Relaxed structures: amorphous SiO2/HfO2 with an oxide layer of 75% Gd and 25% Al

Each slab has the added oxide between SiO2 below and HfO2 above. Learned potentials melted, quenched and relaxed it. DFT then relaxed only its middle, for up to 12 steps.

A slab (Al2Gd6Hf24O108Si24), relaxed in r2SCAN:
164
Lattice="10.5 0 0 0 10.5 0 0 0 29" pbc="T T F"
O 6.974 1.133 5.283
O 1.548 0.157 5.508
O 4.211 0.313 5.464
O 9.504 0.503 5.473
O 8.792 3.213 5.473
Si 8.408 1.641 5.872
O 10.424 8.464 6.001
Si 5.689 0.572 6.134
O 9.564 5.928 6.121
Si 2.854 0.858 6.18
Si 0.152 10.073 6.167
O 3.076 2.492 6.255
Si 8.686 4.574 6.418
O 7.142 5.053 6.4
O 6.045 9.573 6.628
Si 9.586 7.378 6.898
O 4.683 4.481 7.017
O 8.088 7.968 6.998
O 5.433 1.809 7.17
Si 4.251 2.934 7.316
O 8.391 1.663 7.507
Si 5.97 5.375 7.464
O 5.741 6.997 7.543
Si 6.633 8.383 7.541
O 2.651 0.529 7.79
O 0.504 2.255 7.845
O 0.215 10.229 7.802
O 9.149 4.119 7.912
Si 9.465 2.589 8.309
Si 1.196 0.878 8.424
O 10.138 7.206 8.432
O 3.826 2.789 8.856
O 6.43 4.784 8.899
O 6.766 9.087 8.983
O 9.39 2.258 9.899
O 1.199 0.95 10.035
Si 9.683 7.031 9.989
Si 4.47 2.159 10.199
O 4.597 0.52 10.294
O 8.084 7.371 10.294
O 10.042 5.461 10.388
O 5.903 2.853 10.503
Si 6.123 4.49 10.452
Si 7.276 8.8 10.474
O 4.801 5.281 10.84
Si 0.104 1.807 10.898
O 10.49 7.955 11.03
O 8.205 9.898 11.141
O 0.799 3.213 11.398
O 5.882 8.931 11.398
O 3.508 2.532 11.476
Si 0.505 4.811 11.517
O 7.266 4.86 11.564
Si 4.788 10.108 11.629
O 1.845 5.698 11.749
O 10.16 1.024 12.211
O 3.454 9.374 12.22
Al 8.836 10.47 12.611
Gd 3.903 5.439 12.697
O 5.028 0.798 12.838
Gd 0.327 7.245 12.938
Si 3.947 2.086 12.976
O 10.327 4.965 13.005
Si 7.311 5.184 13.152
O 8.211 6.586 13.385
O 7.798 0.985 13.648
O 4.573 3.368 13.697
O 9.094 8.983 13.746
Si 2.916 9.085 13.736
O 2.59 1.65 13.763
O 1.306 9.113 13.828
O 7.848 3.809 13.877
O 5.925 5.54 13.913
O 3.212 7.447 13.948
Gd 1.014 3.356 14.212
Si 7.911 7.893 14.368
O 6.54 8.681 14.388
Si 8.239 2.345 14.479
O 2.388 5.148 14.602
O 9.784 2.244 14.84
O 3.681 9.974 14.849
Gd 5.98 0.186 15.088
Si 2.734 6.549 15.302
Al 2.815 1.081 15.494
Gd 10.406 9.416 15.678
O 7.283 2.147 15.802
Gd 5.374 4.08 15.799
O 8.502 7.511 15.838
O 1.414 7.302 15.933
O 4.466 1.644 15.976
O 1.82 2.583 16.113
O 4.045 6.399 16.229
O 1.516 0.139 16.298
O 9.61 0.455 17.339
O 6.403 0.426 17.5
O 3.962 3.727 17.502
O 6.442 5.71 17.485
Hf 0.902 1.663 17.594
O 9.742 2.983 17.706
O 9.973 8.427 17.697
O 6.455 3.051 17.825
O 6.389 8.188 17.784
Hf 8.064 1.76 17.909
Hf 8.134 7.022 17.902
O 3.012 8.53 17.864
Hf 4.777 1.777 18.018
Hf 1.217 7.283 18.01
O 10.238 5.889 18.089
Hf 4.641 7.029 18.098
O 2.871 1.214 18.203
O 2.572 5.984 18.504
Hf 3.138 4.252 19.207
Hf 9.825 4.292 19.216
Hf 6.449 4.466 19.244
Hf 6.391 9.618 19.223
Hf 9.799 9.729 19.248
O 0.941 0.352 19.298
O 8.144 5.565 19.349
Hf 2.862 9.91 19.29
O 8.097 0.359 19.418
O 4.745 0.279 19.45
O 1.226 3.37 19.456
O 4.793 5.586 19.508
O 8.195 8.271 19.618
O 8.171 3.033 19.691
O 1.137 8.341 19.735
O 4.733 8.297 19.748
O 4.743 2.995 19.777
O 2.938 9.469 21.348
O 6.446 9.469 21.349
O 9.941 9.47 21.349
O 2.934 4.222 21.353
O 6.446 4.219 21.355
O 9.942 4.221 21.356
O 2.937 1.692 21.547
O 6.442 1.692 21.545
O 2.941 6.941 21.548
O 6.439 6.94 21.544
O 9.938 6.94 21.548
O 9.939 1.693 21.55
Hf 1.188 2.808 21.839
Hf 4.689 2.806 21.832
Hf 8.191 2.81 21.837
Hf 1.188 8.055 21.83
Hf 4.69 8.056 21.833
Hf 8.189 8.058 21.831
Hf 2.938 0.217 22.934
Hf 6.441 0.221 22.934
Hf 9.939 0.218 22.936
Hf 2.938 5.47 22.939
Hf 6.439 5.472 22.939
Hf 9.938 5.471 22.941
O 1.191 4.174 23.315
O 4.686 4.175 23.303
O 8.194 4.175 23.314
O 1.191 9.421 23.305
O 4.69 9.424 23.303
O 8.192 9.424 23.306
O 1.188 1.363 23.365
O 4.69 1.365 23.357
O 8.189 1.367 23.364
O 1.188 6.617 23.362
O 4.69 6.617 23.365
O 8.185 6.619 23.362

A slab (Al2Gd6Hf24O108Si24), relaxed in r2SCAN:
164
Lattice="10.5 0 0 0 10.5 0 0 0 29" pbc="T T F"
O 3.003 5.303 5.132
O 2.218 7.992 5.165
O 0.328 6.162 5.365
O 0.389 10.054 5.402
O 3.007 0.001 5.694
O 3.948 2.685 5.685
Si 1.937 6.441 5.67
O 8.006 0.011 5.823
O 5.602 4.932 5.912
O 9.13 8.247 5.891
Si 1.809 9.397 5.927
Si 4.059 4.326 5.978
O 8.254 5.712 6.129
Si 9.542 6.713 6.243
Si 9.46 9.825 6.186
Si 3.913 1.186 6.404
O 5.473 0.71 6.56
Si 6.841 5.403 6.909
Si 6.946 0.243 7.066
O 2.064 6.485 7.295
O 3.537 4.511 7.458
O 1.465 8.93 7.49
O 6.519 6.773 7.732
O 9.767 10.467 7.676
O 3.166 1.264 7.849
O 10.076 6.903 7.769
O 6.835 9.361 7.936
O 7.665 1.368 8.017
O 7.048 4.171 7.964
Si 1.074 7.456 8.13
Si 9.141 1.09 8.692
Si 6.793 7.977 8.791
O 10.055 2.446 8.928
Si 2.983 4.216 8.991
O 1.341 4.324 9.001
Si 2.996 1.184 9.433
Si 7.624 4.445 9.512
O 8.219 8.074 9.549
O 3.302 2.752 9.73
O 9.249 4.684 9.696
O 1.513 7.47 9.683
Si 0.064 3.725 9.798
O 1.495 0.691 9.895
O 5.625 8.236 9.918
O 3.972 10.451 9.942
O 3.626 5.277 9.991
O 8.755 0.344 10.065
O 6.849 5.67 10.195
O 7.283 3.079 10.359
Si 8.717 9.265 10.52
O 10.321 9.082 10.636
Si 4.611 9.215 10.765
Si 0.731 10.364 11.059
Si 1.999 7.833 11.164
O 3.641 7.906 11.171
Gd 5.048 5.951 11.329
O 0.551 3.411 11.351
O 1.896 9.393 11.757
O 7.903 9.258 11.875
Si 7.124 3.067 11.962
O 5.205 9.826 12.123
O 1.358 6.843 12.242
O 0.132 0.708 12.261
O 2.701 1.991 12.341
O 7.2 1.557 12.536
O 5.843 3.948 12.453
Si 1.552 3.064 12.625
O 8.453 3.798 12.629
Al 6.788 10.34 12.625
O 2.134 4.527 13.175
Si 1.253 5.857 13.53
Gd 2.339 0.258 13.647
O 4.342 6.304 13.623
O 10.214 5.395 13.799
Gd 9.457 1.21 14.04
Si 8.822 4.606 13.984
O 0.91 2.528 14.094
O 7.36 10.193 14.256
Gd 5.454 4.653 14.527
O 7.639 5.613 14.463
O 1.774 6.626 14.858
O 3.586 9.104 14.924
O 0.521 10.426 14.892
O 8.853 3.327 15.075
O 3.489 1.27 15.274
Hf 3.666 7.196 15.293
O 5.622 6.634 15.831
Si 7.32 9.648 15.765
O 8.056 8.19 15.923
Gd 2.372 2.883 16.071
Al 7.438 6.528 16.118
O 3.827 4.518 16.204
O 8.512 0.146 16.392
O 5.861 9.846 16.427
Gd 0.104 9.111 16.536
O 6.494 4.391 16.573
Hf 3.873 10.283 16.65
O 8.906 5.54 16.808
Hf 8.254 3.579 17.011
O 2.271 9.112 17.237
O 3.677 6.962 17.537
Hf 5.096 5.513 17.622
O 3.002 1.505 17.735
O 9.787 2.367 17.774
O 7.05 2.147 17.928
O 6.907 6.719 18.035
O 10.333 7.621 18.198
Hf 8.435 0.664 18.368
O 10.165 10.2 18.52
Hf 9.368 5.965 18.698
O 4.269 9.859 18.745
O 8.265 4.219 19.118
O 0.36 4.749 19.054
O 7.346 9.721 19.071
O 5.31 4.425 19.228
Hf 3.191 8.162 19.152
Hf 3.194 0.911 19.589
Hf 10.301 2.994 19.648
Hf 6.763 7.987 19.597
Hf 6.533 3.03 19.69
Hf 0.241 8.78 19.812
O 1.955 9.78 19.871
O 4.909 7.345 20.021
O 8.546 1.809 20.15
O 1.449 1.946 20.118
O 1.577 7.276 20.106
O 5.005 1.744 20.162
O 8.562 7.196 20.163
O 3.256 3.145 21.79
O 6.753 3.146 21.787
O 10.254 3.147 21.787
O 3.256 8.393 21.774
O 6.76 8.396 21.773
O 10.263 8.393 21.771
O 3.258 0.618 21.978
O 6.756 0.62 21.982
O 10.259 0.619 21.975
O 3.26 5.863 21.973
O 6.758 5.866 21.966
O 10.258 5.865 21.971
Hf 1.508 1.734 22.269
Hf 5.007 1.735 22.274
Hf 8.508 1.735 22.271
Hf 1.51 6.98 22.254
Hf 5.008 6.982 22.252
Hf 8.508 6.984 22.252
Hf 3.258 4.398 23.372
Hf 6.757 4.402 23.367
Hf 10.256 4.399 23.369
Hf 3.257 9.642 23.362
Hf 6.758 9.644 23.363
Hf 10.26 9.642 23.359
O 1.504 3.1 23.744
O 5.009 3.103 23.747
O 8.506 3.105 23.743
O 1.508 8.345 23.73
O 5.011 8.35 23.725
O 8.511 8.351 23.725
O 1.508 0.287 23.791
O 5.005 0.29 23.797
O 8.511 0.291 23.792
O 1.508 5.543 23.787
O 5.009 5.547 23.788
O 8.505 5.549 23.786

A slab (Al2Gd6Hf24O108Si24), relaxed in r2SCAN:
164
Lattice="10.5 0 0 0 10.5 0 0 0 29" pbc="T T F"
O 0.218 3.483 5.346
O 7.656 1.917 5.42
O 2.867 2.865 5.385
O 5.545 3.432 5.351
O 0.972 0.906 5.483
O 0.403 8.743 5.54
O 8.999 10.304 5.539
O 10.279 6.094 5.657
O 8.203 4.44 5.756
Si 1.363 2.436 5.873
Si 7.058 3.302 5.968
Si 9.795 4.607 6.107
O 2.228 7.192 6.069
Si 0.024 10.211 6.061
Si 4.264 2.882 6.231
Si 7.805 0.562 6.285
Si 0.621 7.326 6.28
O 6.435 10.212 6.28
O 4.045 9.175 6.53
O 4.459 1.349 6.759
Si 3.308 7.849 7.078
Si 5.028 10.358 7.063
O 4.31 6.599 7.368
O 1.403 2.57 7.495
O 6.815 3.069 7.539
O 4.238 3.925 7.488
O 10.083 4.404 7.718
O 0.079 10.281 7.698
O 8.265 0.832 7.83
O 2.075 5.135 7.9
O 0.199 7.421 7.864
Si 3.682 5.298 8.122
Si 1.043 3.939 8.294
O 2.537 8.238 8.467
O 5.268 10.115 8.642
Si 9.358 0.05 8.751
Si 7.052 3.539 9.082
O 8.707 9.089 9.079
O 6.752 5.181 9.172
Si 1.17 7.706 9.173
O 4.096 5.422 9.652
O 8.364 3.025 9.795
O 0.963 3.764 9.881
O 1.318 6.414 10.138
O 9.865 0.607 10.217
O 5.736 3.289 10.159
Si 5.507 4.911 10.215
O 0.786 8.909 10.215
Si 5.258 9.856 10.256
Si 7.958 8.833 10.471
O 7.296 7.394 10.626
O 4.862 8.3 10.676
O 6.84 9.987 10.677
Si 1.343 4.986 10.944
O 4.429 0.343 11.225
Si 10.462 9.862 11.208
Si 5.926 7.405 11.54
O 2.696 4.546 11.648
O 5.638 5.759 11.635
Gd 9.132 2.656 11.745
O 9.089 9.011 11.658
O 0.053 4.936 11.934
O 0.499 10.487 12.549
Si 4.267 0.673 12.836
O 8.011 0.982 12.974
O 6.295 7.951 12.994
O 2.914 1.561 13.065
O 7.411 3.477 13.074
O 5.439 1.748 13.301
O 0.089 3.123 13.518
Gd 3.368 3.682 13.464
Si 7.01 2.027 13.744
Si 0.13 4.802 13.653
O 4.261 9.887 13.774
O 1.663 5.49 13.902
O 9.265 5.712 13.852
Gd 8.297 9.291 13.98
Gd 6.563 5.431 14.065
Gd 0.987 1.279 14.304
O 4.405 6.363 14.28
O 4.997 3.943 15.035
Al 2.8 6.337 14.968
O 7.457 7.329 15.089
Gd 5.131 8.45 15.079
O 9.554 0.22 15.248
O 7.268 1.966 15.35
O 2.144 2.944 15.392
O 10.19 8.108 15.461
O 0.06 4.673 15.629
Hf 9.098 6.428 15.699
O 6.925 9.821 15.672
O 2.918 7.771 15.945
O 7.608 4.923 15.967
O 1.589 0.067 16.207
Al 0.048 9.626 16.217
Si 1.363 4.023 16.345
O 2.607 5.141 16.381
Hf 7.901 0.676 16.715
Hf 4.422 4.035 16.837
O 4.698 5.989 17.594
O 4.3 9.371 17.592
O 9.514 9.851 17.62
O 3.822 2.173 17.661
O 8.934 2.326 17.742
O 6.142 3.282 17.661
Hf 8.043 4.153 17.692
O 9.319 5.86 17.651
Hf 2.803 0.345 17.808
O 1.018 3.458 17.813
Hf 3.063 7.463 17.932
O 1.773 9.014 18.387
O 6.562 0.59 18.452
O 1.691 6.295 18.671
O 1.337 0.896 19.043
O 6.659 7.856 19.042
Hf 5.232 2.312 19.204
Hf 10.429 2.358 19.155
Hf 5.572 9.448 19.2
O 7.219 4.962 19.255
Hf 10.418 6.006 19.278
Hf 5.697 6.114 19.349
Hf 0.059 9.612 19.305
O 4.174 0.601 19.723
O 4.465 4.131 19.698
O 9.659 4.154 19.747
O 4.154 7.718 19.72
O 9.42 0.713 19.847
O 9.708 7.795 19.761
O 0.175 2.455 21.389
O 5.424 2.454 21.387
O 0.177 5.956 21.39
O 5.427 5.956 21.39
O 0.176 9.454 21.389
O 5.426 9.454 21.39
O 2.897 2.453 21.584
O 8.148 2.452 21.583
O 2.897 5.951 21.584
O 8.148 5.951 21.585
O 2.898 9.45 21.585
O 8.147 9.452 21.585
Hf 4.011 0.702 21.872
Hf 9.261 0.702 21.872
Hf 4.011 4.201 21.872
Hf 9.263 4.201 21.873
Hf 4.012 7.701 21.874
Hf 9.262 7.703 21.873
Hf 1.425 2.45 22.973
Hf 6.675 2.45 22.973
Hf 1.426 5.95 22.975
Hf 6.676 5.95 22.974
Hf 1.426 9.449 22.974
Hf 6.676 9.45 22.973
O 0.13 0.704 23.346
O 5.379 0.705 23.346
O 0.129 4.204 23.347
O 5.38 4.204 23.345
O 0.129 7.706 23.349
O 5.379 7.704 23.348
O 2.571 0.7 23.395
O 7.821 0.7 23.395
O 2.572 4.2 23.398
O 7.822 4.2 23.397
O 2.57 7.698 23.397
O 7.82 7.7 23.397

A slab (Al2Gd6Hf24O108Si24), relaxed in r2SCAN:
164
Lattice="10.5 0 0 0 10.5 0 0 0 29" pbc="T T F"
O 1.528 5.65 5.227
O 10.086 7.745 5.326
O 2.357 2.89 5.428
O 7.409 8.107 5.415
O 4.692 8.739 5.368
O 2.846 0.21 5.476
O 0.362 1.265 5.502
O 2.122 8.178 5.847
O 3.949 4.829 5.852
Si 0.961 7.053 5.908
O 8.904 10.155 5.896
Si 1.901 1.433 5.99
Si 2.369 4.428 5.982
Si 8.849 8.543 6.048
O 8.444 2.309 6.128
O 6.804 4.389 6.141
Si 3.306 9.261 6.074
Si 5.981 8.136 6.178
Si 9.491 1.085 6.348
Si 5.364 5.053 6.622
O 5.612 6.641 6.661
Si 8.04 3.655 6.951
O 9.398 4.539 7.203
O 1.598 4.3 7.437
O 0.579 6.617 7.426
O 6.166 9.104 7.486
O 1.927 1.31 7.623
O 8.875 8.168 7.622
O 3.611 9.394 7.674
O 9.86 1.13 7.935
Si 0.256 5.11 7.941
O 5.057 4.369 8.053
O 7.438 3.297 8.428
Si 4.966 9.235 8.565
Si 0.757 1.27 8.739
Gd 3.385 3.421 8.986
O 5.165 0.174 9.302
O 0.919 2.691 9.531
O 0.112 5.084 9.521
O 1.212 0.139 9.812
Si 6.989 3.121 9.896
O 4.885 8.144 9.861
O 5.377 2.672 10.057
Si 4.867 1.154 10.506
O 7.761 1.816 10.484
Si 0.756 4.013 10.537
O 3.289 1.507 10.619
O 2.373 4.409 10.686
O 7.318 4.395 10.803
Si 1.955 0.588 11.209
Si 5.026 7.559 11.383
O 5.37 5.925 11.475
O 5.724 0.758 11.814
Si 7.348 0.968 11.774
O 8.26 10.172 11.807
O 10.429 3.988 11.87
O 2.77 9.97 12.049
O 0.946 1.426 12.055
Si 6.722 5.168 12.087
O 6.185 8.316 12.236
O 3.763 7.548 12.426
O 9.828 8.252 12.601
Gd 3.09 5.156 12.77
O 7.742 6.001 12.942
O 7.7 1.858 13.098
O 6.055 3.984 13.086
Si 8.988 9.543 13.106
O 1.315 6.358 13.175
Gd 10.106 2.497 13.365
Si 0.306 7.495 13.615
O 2.548 3.215 13.732
Hf 3.217 9.11 13.744
Si 6.307 8.569 13.848
O 9.898 0.124 13.866
Si 6.984 3.014 14.061
O 7.809 9.091 14.147
O 5.15 9.627 14.303
O 1.283 8.653 14.351
O 8.327 3.746 14.569
O 6.16 7.254 14.831
O 2.785 0.2 14.881
O 3.485 5.588 14.933
O 10.052 6.977 14.966
Gd 8.165 5.885 15.101
O 6.107 2.382 15.225
Si 1.849 3.145 15.165
O 0.734 1.919 15.276
O 0.833 4.376 15.35
Hf 0.754 10.463 15.44
Gd 4.496 1.117 15.895
Gd 1.529 6.364 15.903
O 3.366 7.965 16.011
Hf 4.819 6.343 16.082
O 2.924 2.85 16.393
O 6.461 5.133 16.409
O 9.727 9.898 16.512
O 1.681 10.184 17.381
O 4.825 10.172 17.637
O 4.169 5.126 17.691
O 8.921 5.555 17.674
O 1.221 7.735 17.747
Hf 6.683 3.768 17.846
O 5.079 7.574 17.787
O 1.245 5.056 17.874
Hf 3.086 8.82 17.874
O 5.243 2.361 18.098
O 8.425 3.059 18.098
O 8.325 8.329 18.092
Hf 10.278 9.168 18.189
Hf 2.671 3.63 18.279
Al 9.918 4.029 18.309
Hf 6.493 8.882 18.426
O 0.703 2.768 18.689
Hf 4.651 0.875 19.379
O 2.901 1.98 19.403
Hf 4.756 6.202 19.356
Hf 1.262 6.415 19.4
Hf 8.461 6.549 19.356
O 3.083 7.395 19.38
Al 1.195 1.311 19.619
O 6.479 4.853 19.551
O 10.474 10.499 19.627
O 6.55 7.412 19.725
O 10.133 7.604 19.69
O 3.227 10.003 19.728
O 10.03 5.009 19.844
O 6.385 10.277 19.783
O 3.043 4.887 19.868
O 1.325 0.909 21.439
O 4.826 0.908 21.441
O 8.328 0.91 21.44
O 1.328 6.157 21.438
O 4.827 6.158 21.435
O 8.326 6.16 21.438
O 1.33 3.632 21.634
O 4.829 3.631 21.635
O 8.328 3.633 21.633
O 1.333 8.883 21.636
O 4.829 8.881 21.636
O 8.328 8.883 21.634
Hf 3.079 4.746 21.922
Hf 6.579 4.747 21.921
Hf 10.079 4.746 21.92
Hf 3.081 9.996 21.925
Hf 6.579 9.997 21.925
Hf 10.08 9.996 21.923
Hf 1.329 2.16 23.023
Hf 4.829 2.161 23.025
Hf 8.329 2.161 23.023
Hf 1.33 7.41 23.022
Hf 4.828 7.409 23.022
Hf 8.328 7.41 23.022
O 3.077 0.868 23.395
O 6.579 0.868 23.395
O 10.079 0.864 23.395
O 6.579 3.308 23.449
O 10.079 3.306 23.446
O 3.081 6.117 23.392
O 6.577 6.117 23.392
O 10.078 6.114 23.392
O 10.079 8.555 23.446
O 3.079 3.309 23.452
O 3.079 8.558 23.454
O 6.579 8.558 23.451

A slab (Al2Gd6Hf24O108Si24), relaxed in r2SCAN:
164
Lattice="10.5 0 0 0 10.5 0 0 0 29" pbc="T T F"
O 2.196 9.582 5.172
O 3.457 1.497 5.311
O 4.907 9.695 5.33
O 2.229 6.995 5.457
O 3.56 4.339 5.554
O 10.252 8.343 5.687
Si 3.481 10.419 5.742
Si 1.383 8.343 5.891
O 7.583 8.795 5.942
Si 3.714 2.834 6.241
Si 2.72 5.62 6.221
Si 6.082 9.27 6.407
O 9.355 0.16 6.527
O 10.402 2.577 6.452
O 1.267 4.969 6.541
Si 9.071 9.065 6.598
O 5.261 2.635 6.761
O 6.335 0.138 7.222
Si 0.986 3.529 7.215
Si 9.438 1.567 7.308
O 2.467 2.821 7.338
O 5.471 8.047 7.271
O 3.37 10.364 7.382
O 7.912 2.169 7.461
O 3.667 6.087 7.467
O 1.453 8.596 7.497
Si 6.341 1.71 7.577
O 9.073 8.654 8.187
Si 4.519 7.212 8.279
Si 2.511 9.425 8.4
O 0.241 3.894 8.589
O 10.253 1.353 8.702
O 9.43 6.233 8.927
O 3.45 8.221 8.991
O 5.897 1.618 9.095
Si 9.077 7.719 9.479
O 1.728 10.302 9.462
O 5.323 6.681 9.569
Si 9.974 4.855 9.653
Si 0.692 0.955 9.922
O 7.572 7.879 9.985
O 8.696 4.134 10.446
O 1.595 2.124 10.645
Si 5.692 1.659 10.663
Si 6.343 7.195 10.737
O 10.065 8.033 10.735
O 0.56 5.124 10.808
O 4.116 1.555 10.923
O 6.259 3.142 10.97
O 10.21 0.398 11.104
Si 7.328 4.263 11.334
O 6.806 5.768 11.357
O 6.424 0.463 11.492
Si 2.74 1.579 11.725
O 5.88 8.291 11.855
O 2.105 0.116 12.139
O 2.772 5.458 12.245
Si 1.165 5.323 12.283
Si 10.004 7.772 12.361
Si 0.521 0.06 12.476
Si 5.936 9.809 12.592
O 0.624 6.721 12.844
O 7.538 3.834 12.942
O 8.6 7.274 12.875
O 2.926 2.408 13.096
O 5.043 4.694 13.112
O 0.021 9.156 13.102
O 4.552 10.245 13.229
O 0.71 4.077 13.291
O 0.226 1.126 13.634
Si 3.753 5.609 13.566
O 7.044 9.683 13.817
Gd 9.296 2.786 13.944
Si 6.165 3.967 14.002
O 4.142 7.116 13.986
Al 2.086 3.437 14.27
Gd 7.263 7.456 14.54
O 5.893 2.572 14.718
O 3.029 4.792 14.744
Gd 3.967 1.066 14.919
O 6.712 5.156 14.963
O 2.51 9.917 15.345
O 8.835 1.238 15.489
Hf 3.802 8.351 15.579
Gd 0.291 10.28 15.597
O 2 2.372 15.653
O 9.114 3.908 15.716
O 8.767 9.043 15.796
Hf 7.267 10.455 15.845
O 5.308 10.076 15.864
Al 7.879 4.979 16.232
O 5.633 7.492 16.242
O 8.45 6.599 16.311
O 2.248 7.337 16.256
O 0.393 1.144 17.404
O 3.962 1.396 17.432
O 7.079 1.374 17.445
Gd 9.144 2.514 17.472
O 7.116 4.152 17.641
O 0.283 9.14 17.643
Hf 2.088 2.468 17.703
Hf 8.997 8.002 17.668
O 7.267 9.334 17.728
O 0.551 3.807 17.817
O 3.802 3.816 17.817
O 3.799 8.577 17.866
Hf 5.51 2.531 18.061
Hf 1.796 7.774 18.084
Hf 5.743 7.886 18.164
O 10.441 6.702 18.367
O 7.604 6.938 18.749
O 5.273 6.219 19.134
O 2.243 6.223 19.235
Gd 3.785 10.423 19.22
Hf 0.278 0.006 19.277
O 1.946 1.195 19.305
Hf 0.436 5.024 19.34
Hf 7.35 0.067 19.388
O 9.053 1.167 19.368
Hf 3.745 4.957 19.414
Hf 7.163 5.165 19.421
O 5.664 1.241 19.544
O 9.017 4.243 19.7
O 9.054 9.121 19.711
O 5.586 3.804 19.813
O 1.874 9.074 19.764
O 5.7 9.112 19.821
O 2.068 3.792 19.889
O 0.299 5.021 21.476
O 3.798 5.02 21.478
O 7.301 5.022 21.477
O 0.299 10.269 21.458
O 3.796 10.268 21.458
O 7.298 10.269 21.46
O 0.301 2.498 21.667
O 3.803 2.495 21.667
O 7.302 2.498 21.668
O 0.299 7.743 21.659
O 3.801 7.743 21.661
O 7.3 7.743 21.66
Hf 2.05 8.861 21.943
Hf 5.551 8.86 21.943
Hf 9.051 8.859 21.943
Hf 2.052 3.612 21.963
Hf 5.551 3.612 21.963
Hf 9.051 3.614 21.963
Hf 0.301 1.023 23.046
Hf 3.801 1.022 23.046
Hf 7.302 1.023 23.047
Hf 0.3 6.279 23.056
Hf 3.8 6.28 23.057
Hf 7.3 6.28 23.057
O 2.048 4.988 23.431
O 5.55 4.988 23.431
O 9.049 4.988 23.432
O 2.051 10.235 23.411
O 5.549 10.234 23.41
O 9.053 10.232 23.411
O 2.052 2.173 23.482
O 5.553 2.172 23.485
O 9.051 2.172 23.485
O 2.049 7.429 23.476
O 5.55 7.43 23.478
O 9.05 7.429 23.478

A slab (Al2Gd6Hf24O108Si24), relaxed in r2SCAN:
164
Lattice="10.5 0 0 0 10.5 0 0 0 29" pbc="T T F"
O 2.8 1.732 5.062
O 3.78 4.45 5.156
O 2.109 9.531 5.295
O 5.702 6.305 5.41
O 2.849 6.98 5.487
Si 3.501 2.99 5.845
Si 4.111 5.93 5.806
O 8.087 7.658 5.881
Si 2.239 0.499 5.993
Si 1.842 8.138 6.136
O 0.204 7.961 6.193
O 4.866 2.257 6.335
O 8.111 5.045 6.283
Si 7.133 6.383 6.283
O 0.777 1.049 6.42
O 9.102 10.183 6.398
O 8.94 2.442 6.708
Si 9.228 8.556 6.65
Si 9.775 1.052 7.007
O 2.535 3.349 7.109
O 3.264 0.193 7.274
Si 8.142 3.76 7.308
O 4.159 5.885 7.43
O 6.579 3.515 7.586
O 2.259 8.384 7.705
Si 5.511 2.351 7.809
O 6.653 6.576 7.825
O 4.837 8.443 7.839
O 8.918 8.432 8.241
Si 3.508 9.333 8.168
Si 5.133 6.892 8.273
O 6.283 1.079 8.455
O 9.939 0.973 8.627
Si 2.794 3.078 8.678
O 8.663 4.085 8.819
O 4.367 2.756 8.878
O 1.806 1.939 9.285
O 2.633 4.432 9.653
Si 8.281 8.774 9.663
Si 0.393 1.384 9.835
O 4.957 6.49 9.807
O 3.409 9.427 9.768
O 8.121 10.361 9.879
Si 6.906 0.933 9.98
O 6.792 8.241 10.006
O 7.455 2.415 10.301
Si 8.68 3.431 10.291
O 10.071 2.584 10.612
O 2.417 7.038 10.664
O 9.308 8.105 10.719
O 0.571 0.124 10.816
Si 5.821 7.312 10.907
Si 2.256 5.389 10.98
Si 3.198 8.415 11.054
O 6.131 0.511 11.334
O 0.809 4.91 11.43
O 8.576 4.434 11.559
O 4.684 8.13 11.724
O 6.71 6.327 11.76
O 2.464 9.368 12.129
Si 9.297 8.101 12.317
Si 1.036 10.11 12.297
O 3.196 5.286 12.377
Si 7.84 5.515 12.569
Al 7.2 0.392 12.707
Gd 0.178 3.352 12.841
O 8.006 9.05 12.793
O 9.017 6.637 12.944
O 0.098 8.873 12.883
O 8.494 1.436 13.086
O 1.011 0.882 13.268
O 2.323 3.186 13.676
Si 2.605 4.801 13.845
O 7.182 4.829 13.817
O 1.089 5.369 14.187
O 6.544 10.293 14.279
Si 7.594 9.021 14.458
O 9.707 3.504 14.817
O 6.648 7.787 14.788
Gd 2.502 1.33 14.945
O 2.589 9.488 15.042
O 3.608 5.093 15.114
Gd 9.031 1.44 15.209
O 8.915 9.415 15.283
Gd 4.685 9.088 15.471
Gd 6.274 5.691 15.578
O 4.438 0.733 15.95
Hf 10.393 5.079 15.882
Gd 0.664 8.935 15.896
O 0.668 0.957 16.143
O 8.369 5.989 16.316
O 1.34 3.965 16.563
O 0.702 6.871 16.608
Al 2.94 4.577 16.747
O 4.893 7.201 16.65
O 7.706 1.931 16.806
O 3.972 3.239 17.151
Hf 4.603 1.508 17.76
O 6.358 5.15 18.003
O 2.872 5.849 18.042
O 1.216 9.38 18.031
Hf 0.93 1.043 18.137
O 9.918 5.139 18.145
O 6.133 10.433 18.137
O 9.545 0.293 18.35
Hf 8.156 6.327 18.276
O 2.92 0.723 18.415
Hf 4.764 6.535 18.537
Hf 7.718 1.258 18.591
Hf 0.997 6.614 18.682
O 9.539 7.688 18.771
O 6.669 7.592 18.949
O 5.879 2.34 19.085
O 0.585 2.669 19.095
O 4.184 8.256 19.314
O 8.237 2.843 19.707
Hf 9.941 3.993 19.834
Hf 6.418 4.077 19.821
Hf 6.055 9.303 19.794
Hf 9.992 9.336 19.767
Hf 2.705 9.549 19.776
O 8.084 5.348 20.15
O 1.261 8.057 20.071
O 4.864 5.336 20.195
O 7.953 10.202 20.189
O 4.509 0.018 20.335
O 0.997 0.184 20.253
O 0.867 5.392 20.256
O 2.802 4.12 21.902
O 6.302 4.119 21.904
O 9.801 4.12 21.905
O 2.802 9.368 21.902
O 6.301 9.369 21.903
O 9.8 9.37 21.901
O 2.802 1.395 22.098
O 6.302 1.396 22.1
O 9.802 1.397 22.099
O 2.802 6.646 22.1
O 6.303 6.645 22.099
O 9.803 6.648 22.096
Hf 1.051 0.284 22.384
Hf 4.552 0.283 22.387
Hf 8.051 0.285 22.387
Hf 1.051 5.534 22.387
Hf 4.552 5.534 22.387
Hf 8.053 5.533 22.387
Hf 2.802 2.869 23.485
Hf 6.302 2.871 23.488
Hf 9.802 2.869 23.488
Hf 2.802 8.12 23.487
Hf 6.303 8.118 23.486
Hf 9.802 8.119 23.485
O 1.051 1.723 23.91
O 4.552 1.723 23.911
O 8.052 1.725 23.912
O 1.055 4.164 23.859
O 4.548 4.164 23.86
O 8.049 4.165 23.861
O 1.051 6.973 23.912
O 4.553 6.973 23.912
O 8.055 6.973 23.912
O 1.05 9.414 23.858
O 4.551 9.414 23.86
O 8.051 9.414 23.86
